Relaxed structures from a DFT study of these cases:
- Pd (Fm-3m)
- pseudomorphic Pd on Mo(110)

They can include metastable forms and reference structures, such as a clean host or a free molecule. Learned potentials proposed many of the starting structures, and made any amorphous part.

Whole layers (Mo8Pd), relaxed in r2SCAN+rVV10 with the first 2 atoms held:
9
Lattice="2.7222 0 0 1.8148 2.5665 0 0 0 37.6" pbc="T T F"
Mo 0 0 2
Mo 0.907 1.283 4.223
Mo 4.536 2.566 6.449
Mo 3.628 1.282 8.674
Mo 4.534 2.565 10.902
Mo 3.625 1.283 13.123
Mo 2.711 0.004 15.345
Mo 3.602 1.3 17.537
Pd 2.218 2.278 19.651

Whole layers (Mo8Pd), relaxed in r2SCAN+rVV10 with the first 2 atoms held:
9
Lattice="2.7222 0 0 1.8148 2.5665 0 0 0 37.6" pbc="T T F"
Mo 0 0 2
Mo 0.907 1.283 4.223
Mo 1.816 2.566 6.449
Mo 0.909 1.282 8.673
Mo 1.817 2.565 10.901
Mo 0.912 1.28 13.122
Mo 1.826 2.558 15.344
Mo 0.935 1.261 17.537
Pd 2.317 0.284 19.651

Whole layers (Mo8Pd), relaxed in PBEsol with the first 2 atoms held:
9
Lattice="2.7103 0 0 1.8069 2.5553 0 0 0 37.4361" pbc="T T F"
Mo 0 0 1.991
Mo 0.903 1.278 4.204
Mo 0 0 6.418
Mo 0.905 1.277 8.632
Mo 1.809 2.555 10.85
Mo 0.905 1.278 13.061
Mo 2.706 0.004 15.271
Mo 3.594 1.297 17.459
Pd 2.227 2.264 19.559

Whole layers (Mo8Pd), relaxed in rev-vdW-DF2 with the first 2 atoms held:
9
Lattice="2.7268 0 0 1.8179 2.5708 0 0 0 37.6635" pbc="T T F"
Mo 0 0 2.003
Mo 0.909 1.285 4.23
Mo 1.819 2.57 6.458
Mo 0.912 1.284 8.685
Mo 1.823 2.569 10.917
Mo 0.914 1.285 13.142
Mo 2.727 0.004 15.366
Mo 3.619 1.302 17.565
Pd 2.25 2.27 19.692

Whole layers (Mo8Pd), relaxed in RPBE with the first 2 atoms held:
9
Lattice="2.7495 0 0 1.833 2.5923 0 0 0 37.9779" pbc="T T F"
Mo 0 0 2.02
Mo 0.917 1.296 4.265
Mo 0.001 0 6.513
Mo 0.918 1.296 8.759
Mo 0.002 0 11.009
Mo 0.918 1.297 13.252
Mo 2.746 0.005 15.495
Mo 3.646 1.313 17.708
Pd 2.264 2.29 19.866

Whole layers (Mo8Pd2), relaxed in r2SCAN+rVV10 with the first 2 atoms held:
10
Lattice="2.7222 0 0 1.8148 2.5665 0 0 0 37.6" pbc="T T F"
Mo 0 0 2
Mo 0.907 1.283 4.223
Mo 1.814 2.564 6.449
Mo 0.907 1.278 8.673
Mo 1.815 2.559 10.9
Mo 0.905 1.276 13.119
Mo 4.526 2.564 15.344
Mo 3.603 1.29 17.549
Pd 2.184 2.291 19.655
Pd 1.501 0.848 21.852

Whole layers (Mo8Pd2), relaxed in PBEsol with the first 2 atoms held:
10
Lattice="2.7103 0 0 1.8069 2.5553 0 0 0 37.4361" pbc="T T F"
Mo 0 0 1.991
Mo 0.903 1.278 4.204
Mo 1.808 2.554 6.419
Mo 0.907 1.276 8.633
Mo 1.813 2.552 10.851
Mo 0.91 1.276 13.061
Mo 2.707 0.006 15.274
Mo 3.594 1.296 17.475
Pd 2.2 2.281 19.575
Pd 1.551 0.823 21.758

Whole layers (Mo8Pd2), relaxed in rev-vdW-DF2 with the first 2 atoms held:
10
Lattice="2.7268 0 0 1.8179 2.5708 0 0 0 37.6635" pbc="T T F"
Mo 0 0 2.003
Mo 0.909 1.285 4.23
Mo 1.817 2.569 6.458
Mo 0.909 1.283 8.684
Mo 1.819 2.568 10.916
Mo 0.908 1.284 13.139
Mo 2.715 0.005 15.365
Mo 3.606 1.304 17.577
Pd 2.205 2.294 19.696
Pd 1.549 0.83 21.914

Whole layers (Mo8Pd2), relaxed in RPBE with the first 2 atoms held:
10
Lattice="2.7495 0 0 1.833 2.5923 0 0 0 37.9779" pbc="T T F"
Mo 0 0 2.02
Mo 0.917 1.296 4.265
Mo 0 0 6.513
Mo 0.918 1.295 8.758
Mo 1.835 2.59 11.008
Mo 0.917 1.295 13.249
Mo 2.741 0.007 15.495
Mo 3.64 1.315 17.722
Pd 2.226 2.313 19.868
Pd 1.561 0.839 22.138

Whole layers (Mo8Pd3), relaxed in r2SCAN+rVV10 with the first 2 atoms held:
11
Lattice="2.7222 0 0 1.8148 2.5665 0 0 0 37.6" pbc="T T F"
Mo 0 0 2
Mo 0.907 1.283 4.223
Mo 0.003 0.004 6.449
Mo 0.913 1.291 8.674
Mo 0.009 0.012 10.902
Mo 3.64 1.301 13.124
Mo 2.725 0.028 15.347
Mo 3.62 1.325 17.542
Pd 2.229 2.31 19.662
Pd 0.984 1.268 21.858
Pd 2.469 0.215 24.025

Whole layers (Mo8Pd3), relaxed in r2SCAN+rVV10 with the first 2 atoms held:
11
Lattice="2.7222 0 0 1.8148 2.5665 0 0 0 37.6" pbc="T T F"
Mo 0 0 2
Mo 0.907 1.283 4.223
Mo 0.001 0 6.451
Mo 0.909 1.284 8.677
Mo 0.003 0.001 10.907
Mo 0.909 1.285 13.129
Mo 2.715 0.007 15.353
Mo 3.607 1.302 17.55
Pd 2.208 2.289 19.673
Pd 1.607 0.786 21.876
Pd 2.845 1.834 24.044

Whole layers (Mo8Pd3), relaxed in PBEsol with the first 2 atoms held:
11
Lattice="2.7103 0 0 1.8069 2.5553 0 0 0 37.4361" pbc="T T F"
Mo 0 0 1.991
Mo 0.903 1.278 4.204
Mo 0.002 0 6.419
Mo 0.908 1.278 8.633
Mo 0.008 0 10.852
Mo 0.912 1.28 13.065
Mo 2.71 0.01 15.277
Mo 3.597 1.3 17.466
Pd 2.228 2.268 19.581
Pd 0.984 1.231 21.769
Pd 2.456 0.188 23.917

Whole layers (Mo8Pd3), relaxed in rev-vdW-DF2 with the first 2 atoms held:
11
Lattice="2.7268 0 0 1.8179 2.5708 0 0 0 37.6635" pbc="T T F"
Mo 0 0 2.003
Mo 0.909 1.285 4.23
Mo 0.002 0.002 6.457
Mo 0.913 1.288 8.684
Mo 0.006 0.004 10.917
Mo 0.916 1.292 13.142
Mo 2.724 0.016 15.367
Mo 3.617 1.315 17.567
Pd 2.241 2.288 19.703
Pd 0.997 1.241 21.922
Pd 2.478 0.191 24.107

Whole layers (Mo8Pd3), relaxed in RPBE with the first 2 atoms held:
11
Lattice="2.7495 0 0 1.833 2.5923 0 0 0 37.9779" pbc="T T F"
Mo 0 0 2.02
Mo 0.917 1.296 4.265
Mo 2.75 0.001 6.513
Mo 0.918 1.298 8.759
Mo 0.002 0.003 11.01
Mo 3.668 1.302 13.253
Mo 2.742 0.014 15.499
Mo 3.642 1.323 17.715
Pd 2.253 2.304 19.878
Pd 0.998 1.248 22.153
Pd 2.492 0.188 24.39

Whole layers (Mo8Pd), relaxed in r2SCAN+rVV10 with the first 2 atoms held:
9
Lattice="2.7222 0 0 1.8148 2.5665 0 0 0 37.6" pbc="T T F"
Mo 0 0 2
Mo 0.907 1.283 4.223
Mo 2.721 0 6.449
Mo 3.628 1.283 8.674
Mo 1.816 2.564 10.901
Mo 0.914 1.276 13.127
Mo 1.82 2.56 15.316
Pd 3.253 1.548 17.529
Mo 1.897 2.508 19.686

Whole layers (Mo8Pd), relaxed in PBEsol with the first 2 atoms held:
9
Lattice="2.7103 0 0 1.8069 2.5553 0 0 0 37.4361" pbc="T T F"
Mo 0 0 1.991
Mo 0.903 1.278 4.204
Mo 2.709 0.001 6.418
Mo 3.613 1.279 8.633
Mo 1.808 2.555 10.85
Mo 0.91 1.273 13.065
Mo 1.815 2.549 15.248
Pd 3.225 1.553 17.451
Mo 1.876 2.508 19.601

Whole layers (Mo8Pd), relaxed in rev-vdW-DF2 with the first 2 atoms held:
9
Lattice="2.7268 0 0 1.8179 2.5708 0 0 0 37.6635" pbc="T T F"
Mo 0 0 2.003
Mo 0.909 1.285 4.23
Mo 2.726 0 6.457
Mo 3.635 1.285 8.685
Mo 1.819 2.568 10.914
Mo 0.916 1.278 13.142
Mo 1.826 2.562 15.336
Pd 3.242 1.562 17.56
Mo 1.887 2.521 19.732

Whole layers (Mo8Pd), relaxed in RPBE with the first 2 atoms held:
9
Lattice="2.7495 0 0 1.833 2.5923 0 0 0 37.9779" pbc="T T F"
Mo 0 0 2.02
Mo 0.917 1.296 4.265
Mo 2.748 0.001 6.511
Mo 3.666 1.297 8.758
Mo 1.835 2.591 11.005
Mo 0.925 1.29 13.253
Mo 1.841 2.586 15.462
Pd 3.269 1.578 17.72
Mo 1.903 2.545 19.917
